Relaxed surfaces of Th6MnHg2 (P-62m)

Miller indices refer to the conventional cell with roughly a = 8.8 Å, c = 3.8 Å. A slab's termination, or an adsorbate's site, needn't be the most stable one. Unless it was free, the lattice is the bulk crystal's, which may come from another functional.

A (11-20) slab (6 Hg, 3 Mn and 18 Th atoms, net moment 4.3 μB), relaxed in r2SCAN with the first 9 atoms held:
27
Lattice="3.7341 0 0 0 15.3202 0 0 0 27.7481" pbc="T T F"
Th 1.867 7.66 12.233
Th 0 4.663 12.691
Th 0 10.658 12.691
Th 0 0 13.46
Hg 1.867 2.553 14.421
Mn 0 7.66 14.421
Hg 1.867 12.767 14.421
Th 1.867 5.765 15.516
Th 1.867 9.556 15.516
Th 1.867 0 7.805
Th 0 2.88 8.425
Th 0 12.44 8.425
Th 0 7.66 9.374
Hg 1.867 5.092 9.892
Hg 1.867 10.228 9.892
Mn 0 0 9.967
Th 1.867 1.86 11.121
Th 1.867 13.46 11.121
Th 1.867 0 16.67
Th 0 3.026 17.097
Th 0 12.294 17.097
Th 0 7.66 17.853
Mn 0 0 18.822
Hg 1.867 5.101 18.838
Hg 1.867 10.219 18.838
Th 1.867 1.826 19.805
Th 1.867 13.494 19.805

A (10-10) slab (4 Hg, 2 Mn and 12 Th atoms, net moment 3.9 μB), relaxed in r2SCAN:
18
Lattice="3.7341 0 0 0 8.8451 0 0 0 29.2751" pbc="T T F"
Th 0 6.097 8.007
Hg 1.867 8.8 8.295
Th 1.867 3.296 8.719
Mn 0 4.364 10.65
Th 0 1.029 10.791
Th 1.867 6.58 10.849
Th 1.867 3.372 12.669
Hg 1.867 0.051 13.368
Th 0 6.213 13.831
Th 0 1.79 15.445
Hg 1.867 4.473 15.908
Th 1.867 7.795 16.606
Th 1.867 2.158 18.426
Th 0 5.452 18.484
Mn 0 8.787 18.625
Th 1.867 7.719 20.556
Hg 1.867 4.378 20.98
Th 0 1.675 21.268

A (21-30) slab (8 Hg, 4 Mn and 24 Th atoms, net moment 5.9 μB), relaxed in r2SCAN with the first 12 atoms held:
36
Lattice="3.7341 0 0 0 23.4019 0 0 0 28.0045" pbc="T T F"
Th 0 21.803 11.838
Hg 1.867 6.686 12.006
Mn 0 1.672 12.971
Th 0 17.37 13.475
Th 0 12.646 13.6
Th 1.867 3.74 13.688
Th 1.867 9.616 13.717
Hg 1.867 20.059 13.936
Th 1.867 0.017 14.404
Th 0 6.759 14.733
Hg 1.867 15.044 14.901
Mn 0 10.029 15.866
Th 1.867 16.244 7.89
Th 0 19.156 7.992
Th 0 13.554 9.073
Hg 1.867 21.663 9.132
Mn 0 16.687 10.017
Th 1.867 1.275 10.773
Th 1.867 18.72 10.827
Th 0 4.239 10.905
Th 0 9.069 10.898
Hg 1.867 11.687 10.949
Th 1.867 15.081 11.531
Th 0 2.308 16.347
Th 1.867 12.109 16.542
Th 0 21.011 16.485
Th 1.867 17.975 16.632
Hg 1.867 5.001 16.826
Th 1.867 8.35 17.382
Th 0 15.098 17.616
Hg 1.867 23.387 17.793
Mn 0 18.372 18.755
Th 0 10.705 19.038
Th 1.867 20.356 19.368
Hg 1.867 13.368 19.698
Th 1.867 16.761 20.06

A (11-21) slab (8 Hg, 4 Mn and 24 Th atoms, net moment 6.9 μB), relaxed in r2SCAN with the first 18 atoms held:
36
Lattice="9.601 0 0 -2.622 9.236 0 0 0 25.6205" pbc="T T F"
Hg 7.705 5.962 10.663
Hg 3.631 9.04 10.663
Th 6.093 3.092 10.973
Th 1.31 6.706 10.973
Th 3.187 1.073 11.369
Th 0.162 3.359 11.369
Th 6.837 9.048 11.47
Mn 2.905 3.844 12.09
Th 4.639 6.139 12.104
Hg 7.705 1.726 13.516
Hg -0.444 7.884 13.516
Th 7.546 5.014 13.826
Th 2.763 8.628 13.826
Th 4.639 2.995 14.222
Th 1.614 5.281 14.222
Th 1.31 1.734 14.323
Mn 4.357 5.766 14.943
Th 6.091 8.061 14.957
Hg 6.372 4.04 7.874
Hg 2.147 7.233 7.874
Th 4.573 1.221 8.236
Th -0.074 4.733 8.236
Th 8.364 1.414 8.582
Th -0.924 8.432 8.582
Th 5.327 7.05 8.694
Mn 1.527 2.02 9
Th 3.245 4.295 9.293
Hg 3.706 0.533 16.526
Hg -0.499 3.711 16.526
Th 6.856 1.286 16.605
Th -0.635 6.947 16.605
Th 2.76 3.652 16.956
Th 6.053 4.961 16.976
Th 3.119 7.178 16.976
Th 0.683 0.904 17.526
Mn 5.953 7.878 17.898
